Relaxed surfaces of Sr5Ta2O10 (P21)

Miller indices refer to the conventional cell with roughly a = 5.9 Å, b = 17.3 Å, c = 5.8 Å, beta = 119.3°. A slab's termination, or an adsorbate's site, needn't be the most stable one. Unless it was free, the lattice is the bulk crystal's, which may come from another functional.

A (010) slab (20 O, 10 Sr and 4 Ta atoms), relaxed in r2SCAN with the first 14 atoms held:
34
Lattice="5.9068 0 0 2.9117 5.151 0 0 0 32.2287" pbc="T T F"
O 1.863 0.87 12.385
Ta 3.144 1.933 13.495
O 4.597 3.133 13.906
Sr 0.164 0.059 14.081
O 1.885 2.76 14.636
O 3.695 0.565 14.682
Sr 5.78 3.686 15.878
O 0.997 0.047 16.351
Sr 2.807 1.707 16.798
O 5.028 2.438 17.946
O 6.135 5.111 18.469
O 1.883 2.909 18.62
Sr 2.992 5.137 18.592
Ta 6.025 3.361 19.249
O 8.023 4.841 7.861
Sr 6.057 3.545 8.167
O 4.072 2.839 9.569
O 3.007 0.02 9.919
O 7.082 2.225 9.887
Sr 5.885 0.028 10.086
Ta 2.911 1.802 10.568
Sr 5.906 3.488 11.824
O 4.427 1.309 11.944
O 2.647 3.354 11.969
Sr 3.029 1.602 20.51
O 6.294 1.804 20.647
O 4.453 3.744 20.584
O 6.956 4.391 20.932
Ta 5.878 3.281 22.232
Sr 2.93 5.002 22.283
O 4.641 1.927 22.843
O 7.483 2.874 23.133
O 5.215 4.778 23.176
Sr 2.966 1.511 24.459
